Relaxed structures from a DFT study of Al on Si's site at the Si core of the basal 90° Shockley partial in SiC (P63mc)

They can include metastable forms and reference structures, such as a clean host or a free molecule. Learned potentials proposed many of the starting structures, and made any amorphous part.

The defect in the dipole's cell (AlC448Si447, charge -1), relaxed in r2SCAN:
896
Lattice="19.5527 -20.1928 -1.5565 17.7566 20.1928 1.5522 0 0 12.3107" pbc="T T T"
Si 8.975 -2.387 -0.185
C 8.89 -5.505 -0.063
C 17.58 -17.966 -0.014
Si 19.369 -17.343 -0.009
C 19.455 -15.449 -0.011
Si 15.937 -14.797 -0.011
Si 21.243 -14.823 -0.012
C 15.97 -12.906 -0.011
C 21.284 -12.921 -0.013
Si 14.205 -12.277 -0.011
Si 19.512 -12.288 -0.012
Si 24.853 -12.306 -0.02
C 14.204 -10.402 -0.012
C 19.521 -10.396 -0.011
C 24.866 -10.397 -0.015
Si 12.429 -9.792 -0.014
Si 17.743 -9.766 -0.011
Si 23.084 -9.753 -0.013
Si 28.433 -9.755 -0.017
C 12.412 -7.917 -0.019
C 17.72 -7.873 -0.01
C 23.075 -7.845 -0.01
C 28.444 -7.829 -0.011
Si 8.884 -7.354 -0.035
Si 14.171 -7.284 -0.012
Si 19.49 -7.24 -0.01
Si 24.859 -7.191 -0.01
Si 30.237 -7.204 -0.016
C 14.13 -5.406 -0.009
C 19.435 -5.35 -0.008
C 24.826 -5.288 -0.004
C 30.27 -5.297 -0.018
Si 10.645 -4.888 -0.019
Si 5.41 -4.812 -0.021
Si 15.875 -4.749 -0.007
Si 21.202 -4.704 -0.009
Si 32.087 -4.69 -0.01
Si 26.614 -4.59 0.038
C 10.653 -3.057 -0.009
C 5.493 -2.926 -0.019
C 15.772 -2.857 0.001
C 21.083 -2.809 -0.011
C 32.191 -2.787 -0.007
Si 13.989 -2.255 0.003
Si 3.792 -2.238 0.01
Si 19.267 -2.198 -0.006
Si 24.662 -2.12 0.022
Si 30.396 -2.125 -0.04
C 13.783 -0.367 0.027
C 19.052 -0.312 -0.002
C 36.015 -0.304 -0.006
C 4.057 -0.345 0.071
Si 5.933 0.244 0.122
Si 11.991 0.228 0.07
C 26.518 -2.7 0.165
Si 27.158 0.547 0.359
Si 9.406 0.205 1.201
C 8.073 -3.028 1.362
Si 25.075 0.539 1.404
C 8.967 2.095 1.412
C 20.233 -17.98 1.533
C 22.12 -15.466 1.529
C 16.806 -15.433 1.527
Si 18.583 -14.809 1.527
Si 23.92 -14.849 1.521
C 13.325 -12.884 1.528
C 18.623 -12.913 1.527
C 23.954 -12.938 1.521
Si 16.856 -12.283 1.527
Si 22.179 -12.294 1.525
C 11.549 -10.411 1.527
C 16.86 -10.399 1.527
C 22.191 -10.394 1.527
C 27.54 -10.408 1.521
Si 9.773 -9.809 1.524
Si 15.084 -9.778 1.527
Si 20.409 -9.761 1.528
Si 25.761 -9.749 1.524
C 9.765 -7.943 1.511
C 15.063 -7.894 1.526
C 20.391 -7.862 1.529
C 25.763 -7.831 1.529
Si 11.53 -7.326 1.526
Si 16.824 -7.257 1.529
Si 22.168 -7.222 1.529
Si 27.551 -7.181 1.533
C 6.258 -5.456 1.515
C 11.509 -5.465 1.529
C 16.771 -5.371 1.532
C 22.116 -5.33 1.532
C 27.56 -5.27 1.547
Si 8.031 -4.878 1.457
Si 13.242 -4.788 1.529
Si 18.527 -4.725 1.531
Si 23.893 -4.669 1.531
Si 29.385 -4.655 1.528
C 2.893 -2.871 1.541
C 13.167 -2.897 1.541
C 18.41 -2.832 1.534
C 23.76 -2.777 1.541
C 29.455 -2.76 1.528
Si 6.375 -2.358 1.526
Si 11.397 -2.311 1.526
Si 16.61 -2.217 1.541
Si 21.937 -2.174 1.535
Si 33.128 -2.177 1.529
C 21.685 -0.291 1.533
C 33.365 -0.282 1.501
Si 19.892 0.328 1.541
Si 35.162 0.335 1.524
Si 29.92 0.385 1.519
C 14.38 2.178 1.55
C 19.721 2.221 1.543
Si 5.182 2.798 1.544
Si 10.752 2.758 1.515
Si 16.153 2.821 1.545
Si 21.467 2.865 1.541
Si 31.854 2.889 1.543
C 5.249 4.698 1.535
C 10.687 4.66 1.53
C 16.066 4.712 1.542
C 21.393 4.751 1.546
C 31.92 4.778 1.543
Si 7.056 5.31 1.508
Si 12.469 5.316 1.539
Si 17.837 5.355 1.543
Si 28.423 5.456 1.548
C 7.078 7.231 1.526
C 12.443 7.226 1.54
C 17.797 7.251 1.543
C 23.116 7.286 1.549
C 28.425 7.323 1.543
Si 10.654 7.856 1.537
Si 16.012 7.87 1.543
Si 21.34 7.888 1.545
Si 26.65 7.914 1.549
C 10.658 9.772 1.541
C 16.007 9.764 1.543
C 21.328 9.766 1.543
C 26.643 9.777 1.539
Si 14.229 10.402 1.543
Si 19.558 10.396 1.543
Si 24.867 10.383 1.54
C 14.254 12.307 1.546
C 19.573 12.287 1.544
C 24.866 12.251 1.535
Si 16.041 12.93 1.546
Si 21.348 12.899 1.542
C 16.1 14.823 1.549
C 21.391 14.781 1.543
Si 17.894 15.45 1.549
Si 27.64 -2.102 1.599
C 11.155 -0.421 1.592
C 1.348 -0.317 1.551
C 16.389 -0.331 1.558
Si 3.153 0.303 1.567
Si 14.57 0.284 1.582
C 3.354 2.194 1.551
C 30.082 2.285 1.558
C 24.904 2.395 1.553
Si 26.658 2.995 1.605
C 26.661 4.853 1.577
Si 23.145 5.406 1.553
C 18.011 17.346 1.555
Si 16.261 17.993 1.552
C 28.149 -0.239 1.73
C 6.747 -0.522 1.758
C 8.279 -0.527 2.471
Si 8.809 -2.358 2.905
Si 8.883 -7.341 3.045
C 8.879 -5.48 3.02
Si 10.619 -4.832 3.049
Si 24.682 -2.12 3.044
C 30.819 -0.251 3.013
C 24.405 -0.234 3.004
Si 22.553 0.359 3.05
Si 7.942 2.72 2.971
C 7.954 4.642 3.025
C 17.575 -17.965 3.066
Si 19.366 -17.342 3.069
C 19.453 -15.448 3.067
Si 15.948 -14.784 3.067
Si 21.241 -14.822 3.066
C 15.977 -12.898 3.067
C 21.282 -12.92 3.064
Si 14.207 -12.279 3.068
Si 19.511 -12.288 3.066
Si 24.855 -12.309 3.057
C 14.206 -10.405 3.067
C 19.52 -10.396 3.067
C 24.867 -10.398 3.063
Si 12.432 -9.796 3.065
Si 17.742 -9.767 3.067
Si 23.085 -9.753 3.065
Si 28.433 -9.757 3.063
C 12.418 -7.927 3.059
C 17.719 -7.875 3.068
C 23.077 -7.844 3.067
C 28.444 -7.832 3.073
Si 14.173 -7.285 3.063
Si 19.489 -7.241 3.068
Si 24.861 -7.194 3.067
Si 30.236 -7.204 3.074
C 14.132 -5.407 3.064
C 19.432 -5.352 3.071
C 24.832 -5.286 3.068
C 30.266 -5.29 3.083
Si 5.411 -4.818 3.065
Si 15.874 -4.747 3.07
Si 21.199 -4.706 3.07
Si 32.089 -4.697 3.073
Si 26.626 -4.614 3.074
C 5.499 -2.94 3.072
C 10.576 -2.937 3.056
C 15.769 -2.853 3.077
C 21.072 -2.815 3.072
C 32.188 -2.803 3.077
C 26.572 -2.686 3.093
Si 3.788 -2.248 3.08
Si 13.979 -2.248 3.085
Si 19.261 -2.199 3.075
Si 30.41 -2.116 3.064
C 13.698 -0.366 3.14
C 3.975 -0.35 3.109
C 19.041 -0.315 3.074
C 36.005 -0.302 3.075
Si 5.767 0.241 3.146
Si 0.505 0.321 3.093
Si 17.245 0.311 3.086
Si 32.561 0.357 3.051
C 6.069 2.131 3.067
C 11.661 2.12 3.086
C 17.067 2.204 3.082
C 22.35 2.248 3.083
C 32.71 2.254 3.076
C 27.524 2.379 3.15
Si 2.487 2.831 3.092
Si 13.452 2.782 3.089
Si 18.823 2.843 3.079
Si 24.068 2.931 3.102
Si 34.483 2.869 3.076
Si 29.274 2.994 3.092
C 13.376 4.681 3.08
C 18.738 4.731 3.081
C 24.027 4.805 3.103
C 29.298 4.85 3.083
Si 9.758 5.281 3.064
Si 15.156 5.335 3.082
Si 20.499 5.374 3.083
Si 25.78 5.446 3.109
Si 31.068 5.433 3.082
C 9.758 7.208 3.074
C 15.121 7.238 3.082
C 20.461 7.263 3.083
C 25.767 7.314 3.092
Si 7.978 7.866 3.068
Si 13.333 7.861 3.081
Si 18.682 7.878 3.082
Si 23.992 7.904 3.087
Si 29.309 7.917 3.083
C 13.333 9.766 3.082
C 18.672 9.765 3.082
C 23.983 9.772 3.08
Si 11.553 10.42 3.081
Si 16.898 10.399 3.082
Si 22.211 10.391 3.081
C 11.572 12.34 3.085
C 16.921 12.297 3.084
C 22.218 12.271 3.08
Si 18.7 12.918 3.084
Si 23.991 12.868 3.073
Si 13.368 12.951 3.084
C 13.418 14.848 3.087
C 18.757 14.808 3.086
Si 20.541 15.428 3.084
Si 15.226 15.467 3.088
C 15.34 17.364 3.092
Si 18.915 17.979 3.095
Si 11.82 0.22 3.187
Si 27.872 0.561 3.435
Si 8.34 0.214 4.293
C 8.059 -3.007 4.496
Si 29.966 0.535 4.471
C 8.796 2.082 4.502
C 20.232 -17.978 4.607
Si 22.037 -17.359 4.61
C 22.119 -15.464 4.603
C 16.804 -15.435 4.606
Si 18.583 -14.81 4.607
Si 23.919 -14.848 4.596
C 13.322 -12.891 4.607
C 18.623 -12.914 4.606
C 23.954 -12.937 4.596
Si 16.856 -12.282 4.607
Si 22.178 -12.293 4.602
C 11.55 -10.411 4.603
C 16.859 -10.398 4.607
C 22.191 -10.394 4.604
C 27.539 -10.41 4.599
Si 9.773 -9.809 4.599
Si 15.084 -9.776 4.605
Si 20.41 -9.76 4.605
Si 25.761 -9.75 4.602
C 9.766 -7.945 4.584
C 15.062 -7.892 4.604
C 20.392 -7.86 4.607
C 25.761 -7.829 4.607
Si 11.529 -7.324 4.589
Si 16.824 -7.256 4.606
Si 22.171 -7.22 4.607
Si 27.546 -7.175 4.612
C 6.259 -5.462 4.597
C 11.508 -5.459 4.582
C 16.77 -5.372 4.609
C 22.124 -5.324 4.608
C 27.537 -5.246 4.624
Si 8.022 -4.869 4.556
Si 13.248 -4.799 4.603
Si 18.525 -4.726 4.61
Si 23.905 -4.665 4.606
Si 29.34 -4.604 4.608
C 2.896 -2.865 4.621
C 13.181 -2.919 4.613
C 18.406 -2.834 4.613
C 23.804 -2.764 4.599
C 29.341 -2.632 4.604
Si 11.416 -2.365 4.626
Si 6.378 -2.299 4.609
Si 16.61 -2.217 4.617
Si 21.948 -2.173 4.603
Si 33.128 -2.176 4.608
C 1.363 -0.317 4.641
C 16.402 -0.331 4.624
C 21.689 -0.292 4.581
C 33.362 -0.283 4.607
Si 14.594 0.286 4.64
Si 19.89 0.327 4.602
Si 35.159 0.336 4.617
Si 25.117 0.387 4.601
C 3.369 2.189 4.634
C 14.396 2.18 4.623
C 19.717 2.221 4.617
C 24.954 2.288 4.633
C 30.139 2.388 4.622
Si 10.683 2.685 4.598
Si 5.202 2.783 4.627
Si 16.16 2.824 4.621
Si 21.461 2.865 4.618
Si 31.889 2.933 4.618
C 10.654 4.619 4.61
C 5.256 4.688 4.615
C 16.07 4.714 4.62
C 21.39 4.752 4.622
C 31.94 4.807 4.619
Si 7.064 5.296 4.587
Si 12.452 5.296 4.616
Si 17.839 5.356 4.62
Si 23.138 5.417 4.628
Si 28.424 5.444 4.632
C 7.08 7.223 4.603
C 12.435 7.215 4.617
C 17.798 7.252 4.621
C 23.112 7.293 4.625
C 28.425 7.315 4.624
Si 10.652 7.856 4.614
Si 16.013 7.87 4.62
Si 21.338 7.891 4.622
Si 26.65 7.913 4.627
C 10.658 9.771 4.618
C 16.008 9.765 4.621
C 21.327 9.768 4.62
C 26.644 9.775 4.617
Si 14.23 10.404 4.62
Si 19.557 10.397 4.621
Si 24.869 10.384 4.617
C 14.254 12.31 4.623
C 19.572 12.287 4.622
C 24.868 12.255 4.612
Si 16.042 12.93 4.623
Si 21.347 12.898 4.62
C 16.1 14.824 4.626
C 21.391 14.779 4.621
Si 17.894 15.451 4.626
C 18.01 17.349 4.633
Si 16.258 17.994 4.631
Si 27.377 -2.063 4.672
C 6.595 -0.403 4.687
Si 3.181 0.298 4.666
Si 26.667 2.971 4.677
C 26.66 4.835 4.65
C 11.025 -0.535 4.836
C 26.893 -0.228 4.799
C 9.483 -0.555 5.513
Si 8.975 -2.387 5.97
C 17.58 -17.966 6.141
Si 19.369 -17.343 6.146
C 19.455 -15.449 6.145
Si 15.937 -14.798 6.144
Si 21.243 -14.823 6.144
C 15.97 -12.906 6.144
C 21.284 -12.921 6.142
Si 14.205 -12.277 6.144
Si 19.512 -12.288 6.143
Si 24.853 -12.307 6.135
C 14.204 -10.403 6.143
C 19.521 -10.396 6.144
C 24.866 -10.397 6.141
Si 12.429 -9.792 6.142
Si 17.743 -9.766 6.144
Si 23.085 -9.753 6.143
Si 28.433 -9.758 6.139
C 12.412 -7.917 6.137
C 17.72 -7.873 6.145
C 23.076 -7.844 6.146
C 28.444 -7.834 6.145
Si 8.884 -7.354 6.12
Si 14.171 -7.284 6.143
Si 19.49 -7.24 6.146
Si 24.86 -7.193 6.147
Si 30.236 -7.205 6.137
C 8.89 -5.505 6.092
C 14.129 -5.406 6.146
C 19.434 -5.351 6.147
C 30.265 -5.29 6.132
Si 10.645 -4.888 6.136
Si 5.41 -4.812 6.134
Si 15.874 -4.749 6.149
Si 21.201 -4.704 6.147
Si 32.083 -4.69 6.143
C 10.653 -3.057 6.146
C 5.493 -2.926 6.136
C 21.078 -2.81 6.143
C 32.169 -2.785 6.138
Si 19.264 -2.198 6.149
Si 30.373 -2.112 6.13
C 24.231 -0.259 6.105
C 36.015 -0.304 6.149
C 30.641 -0.218 6.081
Si 22.489 0.35 6.13
Si 32.493 0.367 6.125
C 11.688 2.121 6.141
Si 7.953 2.724 6.09
C 7.958 4.645 6.125
Si 9.759 5.284 6.144
Si 7.978 7.865 6.146
C 24.829 -5.284 6.152
Si 26.623 -4.614 6.185
C 15.772 -2.857 6.156
C 26.565 -2.684 6.23
Si 13.989 -2.255 6.159
Si 3.793 -2.238 6.166
Si 24.642 -2.118 6.168
C 13.783 -0.367 6.182
C 4.057 -0.345 6.226
C 19.051 -0.312 6.153
Si 11.991 0.228 6.226
Si 0.5 0.322 6.167
Si 17.24 0.31 6.166
C 6.099 2.141 6.183
C 17.065 2.204 6.162
C 22.342 2.247 6.152
C 32.698 2.255 6.155
C 27.511 2.355 6.229
Si 13.464 2.794 6.153
Si 18.823 2.84 6.159
Si 24.064 2.934 6.156
Si 29.265 2.942 6.178
Si 34.479 2.865 6.158
C 13.381 4.688 6.155
C 18.738 4.729 6.16
C 24.024 4.805 6.159
C 29.292 4.818 6.169
Si 15.159 5.338 6.157
Si 20.499 5.372 6.161
Si 25.78 5.442 6.182
Si 31.061 5.422 6.16
C 9.759 7.21 6.151
C 15.123 7.24 6.158
C 20.461 7.263 6.161
C 25.767 7.311 6.168
Si 13.334 7.86 6.155
Si 18.682 7.878 6.16
Si 23.993 7.903 6.163
Si 29.309 7.918 6.16
C 13.334 9.764 6.157
C 18.672 9.765 6.16
C 23.983 9.771 6.157
Si 11.555 10.415 6.158
Si 16.898 10.399 6.16
Si 22.211 10.39 6.159
C 11.577 12.33 6.162
C 16.921 12.297 6.161
C 22.218 12.27 6.158
Si 13.37 12.948 6.163
Si 18.701 12.918 6.161
Si 23.992 12.865 6.153
C 13.422 14.846 6.166
C 18.757 14.809 6.163
Si 20.542 15.43 6.163
Si 15.227 15.466 6.165
C 15.34 17.364 6.168
Si 18.918 17.98 6.174
Si 5.933 0.244 6.277
Si 27.167 0.534 6.531
Si 9.406 0.205 7.357
C 8.073 -3.028 7.518
Si 8.031 -4.878 7.612
Si 25.075 0.535 7.565
C 8.967 2.095 7.568
C 20.233 -17.98 7.688
C 22.12 -15.466 7.684
C 16.806 -15.433 7.682
Si 18.583 -14.809 7.682
Si 23.92 -14.849 7.677
C 13.326 -12.883 7.684
C 18.623 -12.913 7.682
C 23.954 -12.938 7.676
Si 16.856 -12.283 7.682
Si 22.179 -12.294 7.68
C 11.549 -10.411 7.682
C 16.86 -10.399 7.682
C 22.191 -10.394 7.682
C 27.54 -10.408 7.677
Si 9.773 -9.809 7.679
Si 15.084 -9.777 7.682
Si 20.409 -9.761 7.683
Si 25.761 -9.75 7.68
C 9.765 -7.943 7.667
C 15.063 -7.894 7.681
C 20.39 -7.862 7.684
C 25.763 -7.831 7.684
Si 11.53 -7.326 7.681
Si 16.824 -7.257 7.684
Si 22.168 -7.223 7.685
Si 27.551 -7.183 7.689
C 6.258 -5.456 7.671
C 11.509 -5.465 7.684
C 16.771 -5.371 7.687
C 22.116 -5.33 7.686
C 27.56 -5.273 7.698
Si 13.242 -4.788 7.685
Si 18.527 -4.725 7.687
Si 23.892 -4.67 7.691
Si 29.386 -4.657 7.688
C 2.893 -2.871 7.696
C 13.167 -2.897 7.697
C 18.41 -2.833 7.69
C 23.761 -2.778 7.687
C 29.458 -2.762 7.69
Si 6.375 -2.358 7.681
Si 11.396 -2.311 7.681
Si 16.61 -2.217 7.697
Si 21.937 -2.175 7.686
Si 33.128 -2.177 7.679
C 11.155 -0.422 7.747
C 1.348 -0.317 7.705
C 16.389 -0.331 7.714
C 21.687 -0.291 7.685
C 33.365 -0.282 7.655
Si 3.153 0.303 7.722
Si 14.57 0.284 7.738
Si 19.892 0.328 7.695
Si 35.162 0.335 7.679
Si 29.919 0.385 7.686
C 3.354 2.194 7.706
C 14.38 2.178 7.705
C 19.721 2.221 7.697
C 30.082 2.285 7.715
C 24.907 2.391 7.708
Si 5.182 2.798 7.699
Si 10.752 2.758 7.67
Si 16.153 2.821 7.701
Si 21.467 2.864 7.696
Si 31.854 2.889 7.7
C 5.249 4.698 7.69
C 10.687 4.66 7.686
C 16.066 4.712 7.698
C 21.393 4.751 7.7
C 26.662 4.85 7.729
C 31.92 4.778 7.699
Si 7.056 5.31 7.663
Si 12.469 5.316 7.694
Si 17.837 5.355 7.698
Si 23.145 5.406 7.706
Si 28.424 5.455 7.705
C 7.078 7.23 7.681
C 12.443 7.226 7.695
C 17.797 7.251 7.698
C 23.116 7.286 7.702
C 28.425 7.322 7.698
Si 10.654 7.855 7.692
Si 16.012 7.87 7.698
Si 21.34 7.888 7.7
Si 26.65 7.914 7.704
C 10.658 9.771 7.696
C 16.007 9.764 7.699
C 21.328 9.766 7.698
C 26.644 9.777 7.694
Si 14.23 10.402 7.698
Si 19.558 10.396 7.699
Si 24.867 10.383 7.696
C 14.254 12.307 7.7
C 19.573 12.287 7.699
C 24.867 12.251 7.69
Si 16.042 12.929 7.701
Si 21.348 12.899 7.697
C 16.101 14.823 7.703
C 21.392 14.781 7.698
Si 17.895 15.45 7.704
C 18.012 17.346 7.709
Si 16.262 17.993 7.705
Si 27.644 -2.104 7.766
Si 26.661 2.991 7.76
C 6.747 -0.523 7.913
C 28.149 -0.242 7.898
C 8.278 -0.527 8.627
Si 8.809 -2.358 9.061
Si 7.941 2.72 9.127
C 17.576 -17.965 9.221
Si 19.366 -17.342 9.224
C 19.453 -15.448 9.222
Si 15.947 -14.785 9.222
Si 21.241 -14.822 9.221
C 15.977 -12.899 9.222
C 21.282 -12.92 9.219
Si 14.208 -12.279 9.223
Si 19.511 -12.288 9.221
Si 24.855 -12.308 9.213
C 14.207 -10.405 9.222
C 19.52 -10.396 9.222
C 24.867 -10.398 9.219
Si 12.432 -9.796 9.22
Si 17.742 -9.767 9.222
Si 23.085 -9.754 9.221
Si 28.433 -9.755 9.22
C 12.418 -7.927 9.215
C 17.719 -7.875 9.223
C 23.075 -7.846 9.223
C 28.444 -7.829 9.229
Si 8.883 -7.341 9.201
Si 14.173 -7.285 9.219
Si 19.489 -7.241 9.224
Si 24.859 -7.194 9.224
Si 30.237 -7.205 9.228
C 8.879 -5.48 9.175
C 14.133 -5.407 9.22
C 19.433 -5.352 9.226
C 24.827 -5.294 9.224
C 30.272 -5.299 9.233
Si 5.411 -4.818 9.22
Si 10.619 -4.832 9.205
Si 15.874 -4.747 9.226
Si 21.2 -4.706 9.226
Si 32.094 -4.698 9.225
Si 26.616 -4.6 9.221
C 5.499 -2.94 9.228
C 10.576 -2.937 9.211
C 15.769 -2.853 9.233
C 21.078 -2.814 9.227
C 32.211 -2.806 9.222
C 26.529 -2.713 9.16
Si 3.788 -2.248 9.235
Si 13.98 -2.248 9.241
Si 19.265 -2.199 9.23
Si 24.699 -2.126 9.192
Si 30.435 -2.131 9.232
C 19.043 -0.315 9.228
C 30.823 -0.256 9.171
C 36.005 -0.302 9.23
C 24.401 -0.234 9.157
Si 0.505 0.321 9.248
Si 17.247 0.31 9.241
Si 22.556 0.358 9.204
Si 32.561 0.356 9.207
C 6.069 2.131 9.222
C 11.661 2.12 9.241
C 17.068 2.204 9.237
C 22.349 2.248 9.236
C 32.71 2.253 9.232
Si 2.487 2.831 9.248
Si 13.452 2.782 9.245
Si 18.824 2.843 9.234
Si 34.483 2.868 9.232
Si 29.272 2.994 9.249
C 7.954 4.642 9.181
C 13.376 4.681 9.236
C 18.739 4.731 9.236
C 29.3 4.851 9.239
Si 9.758 5.281 9.22
Si 15.156 5.335 9.237
Si 20.499 5.374 9.238
Si 31.068 5.433 9.238
C 9.758 7.208 9.23
C 15.122 7.238 9.237
C 20.462 7.263 9.238
C 25.768 7.313 9.247
Si 7.978 7.866 9.224
Si 13.333 7.861 9.236
Si 18.682 7.878 9.237
Si 23.993 7.904 9.241
Si 29.309 7.916 9.238
C 13.333 9.766 9.237
C 18.672 9.765 9.237
C 23.983 9.771 9.235
Si 11.554 10.42 9.235
Si 16.899 10.399 9.237
Si 22.211 10.39 9.236
C 11.572 12.339 9.237
C 16.921 12.297 9.239
C 22.218 12.271 9.235
Si 18.7 12.918 9.239
Si 23.991 12.868 9.229
Si 13.368 12.95 9.237
C 13.419 14.848 9.237
C 18.757 14.808 9.241
Si 20.541 15.427 9.239
Si 15.226 15.467 9.24
C 15.341 17.364 9.239
Si 18.915 17.979 9.249
C 13.698 -0.366 9.295
C 3.975 -0.35 9.265
Si 5.767 0.241 9.301
Si 11.821 0.22 9.342
C 27.526 2.384 9.301
Si 24.065 2.935 9.258
C 24.025 4.808 9.254
Si 25.78 5.445 9.263
Si 27.854 0.56 9.615
Si 8.34 0.214 10.448
Si 29.962 0.527 10.627
C 9.766 -7.945 10.739
Si 11.529 -7.324 10.745
C 11.508 -5.459 10.737
Si 8.022 -4.869 10.711
C 8.059 -3.007 10.651
C 21.69 -0.291 10.736
C 8.796 2.082 10.658
Si 7.064 5.296 10.743
C 20.232 -17.978 10.762
Si 22.037 -17.359 10.766
C 22.119 -15.464 10.758
C 16.804 -15.436 10.761
Si 18.583 -14.81 10.762
Si 23.919 -14.848 10.752
C 13.323 -12.89 10.762
C 18.623 -12.914 10.761
C 23.954 -12.937 10.752
Si 16.856 -12.282 10.762
Si 22.178 -12.294 10.757
C 11.55 -10.411 10.759
C 16.86 -10.398 10.762
C 22.191 -10.395 10.759
C 27.539 -10.409 10.754
Si 9.773 -9.81 10.754
Si 15.084 -9.776 10.76
Si 20.41 -9.76 10.761
Si 25.762 -9.747 10.758
C 15.062 -7.891 10.76
C 20.392 -7.86 10.762
C 25.763 -7.827 10.762
Si 16.824 -7.256 10.762
Si 22.171 -7.219 10.762
Si 27.546 -7.159 10.767
C 6.259 -5.462 10.752
C 16.771 -5.371 10.764
C 22.123 -5.324 10.764
C 27.539 -5.229 10.779
Si 13.248 -4.799 10.759
Si 18.526 -4.726 10.765
Si 23.907 -4.664 10.762
Si 29.36 -4.595 10.761
C 2.895 -2.865 10.776
C 13.181 -2.919 10.768
C 18.409 -2.833 10.768
C 23.813 -2.763 10.756
C 29.448 -2.673 10.753
Si 11.416 -2.365 10.781
Si 6.378 -2.299 10.764
Si 16.612 -2.217 10.772
Si 21.959 -2.172 10.759
Si 33.136 -2.179 10.763
Al 27.414 -2.077 10.826
C 6.595 -0.402 10.843
C 1.363 -0.317 10.796
C 16.403 -0.331 10.779
C 33.366 -0.284 10.762
Si 3.181 0.298 10.822
Si 14.595 0.286 10.796
Si 19.893 0.327 10.757
Si 35.16 0.335 10.772
Si 25.11 0.402 10.759
C 3.369 2.189 10.789
C 14.396 2.18 10.778
C 19.716 2.221 10.772
C 24.941 2.304 10.788
C 30.137 2.385 10.778
Si 10.683 2.685 10.754
Si 5.202 2.783 10.783
Si 16.161 2.824 10.776
Si 21.461 2.864 10.773
Si 31.886 2.93 10.774
Si 26.662 2.969 10.832
C 10.654 4.62 10.765
C 5.256 4.688 10.77
C 16.071 4.714 10.775
C 21.39 4.752 10.777
C 26.659 4.836 10.805
C 31.94 4.806 10.775
Si 12.452 5.296 10.771
Si 17.84 5.356 10.775
Si 23.138 5.418 10.783
Si 28.423 5.445 10.787
C 7.08 7.223 10.759
C 12.435 7.215 10.773
C 17.799 7.252 10.776
C 23.112 7.294 10.78
C 28.425 7.316 10.779
Si 10.652 7.857 10.769
Si 16.014 7.87 10.775
Si 21.338 7.891 10.777
Si 26.65 7.913 10.782
C 10.658 9.773 10.773
C 16.008 9.765 10.776
C 21.327 9.768 10.775
C 26.643 9.775 10.772
Si 14.23 10.405 10.775
Si 19.557 10.397 10.776
Si 24.868 10.384 10.773
C 14.253 12.31 10.777
C 19.572 12.287 10.777
C 24.868 12.255 10.767
Si 16.041 12.931 10.778
Si 21.347 12.898 10.775
C 16.1 14.824 10.779
C 21.391 14.779 10.776
Si 17.894 15.451 10.781
C 18.01 17.349 10.787
Si 16.258 17.994 10.783
C 11.025 -0.535 10.991
C 26.851 -0.158 10.962
C 9.483 -0.555 11.668
C 30.649 -0.223 12.234
Si 7.953 2.724 12.245
C 24.225 -0.257 12.264
Si 0.5 0.322 12.322
Si 17.241 0.31 12.321
Si 22.489 0.349 12.288
Si 32.494 0.365 12.279
C 6.099 2.141 12.338
C 11.688 2.121 12.297
C 17.065 2.204 12.318
C 22.339 2.248 12.309
C 32.699 2.254 12.311
Si 13.464 2.794 12.308
Si 18.824 2.84 12.314
Si 24.059 2.94 12.311
Si 29.263 2.945 12.332
Si 34.479 2.865 12.313
C 7.958 4.646 12.28
C 13.381 4.688 12.311
C 18.739 4.729 12.315
C 24.023 4.81 12.317
C 29.293 4.822 12.324
Si 9.759 5.284 12.299
Si 15.159 5.338 12.312
Si 20.5 5.372 12.316
Si 25.78 5.443 12.337
Si 31.061 5.423 12.315
C 9.759 7.211 12.307
C 15.123 7.24 12.313
C 20.462 7.263 12.316
C 25.768 7.312 12.323
Si 7.978 7.867 12.301
Si 13.334 7.86 12.311
Si 18.682 7.878 12.315
Si 23.992 7.903 12.319
Si 29.31 7.918 12.315
C 13.334 9.764 12.313
C 18.672 9.765 12.315
C 23.983 9.771 12.313
Si 11.556 10.416 12.313
Si 16.898 10.399 12.315
Si 22.211 10.39 12.314
C 11.577 12.329 12.317
C 16.92 12.297 12.317
C 22.218 12.27 12.313
Si 13.37 12.949 12.318
Si 18.7 12.919 12.316
Si 23.992 12.865 12.308
C 13.423 14.846 12.321
C 18.756 14.809 12.319
Si 20.541 15.43 12.318
Si 15.228 15.466 12.32
C 15.346 17.363 12.324
Si 18.916 17.98 12.33
C 27.51 2.371 12.392
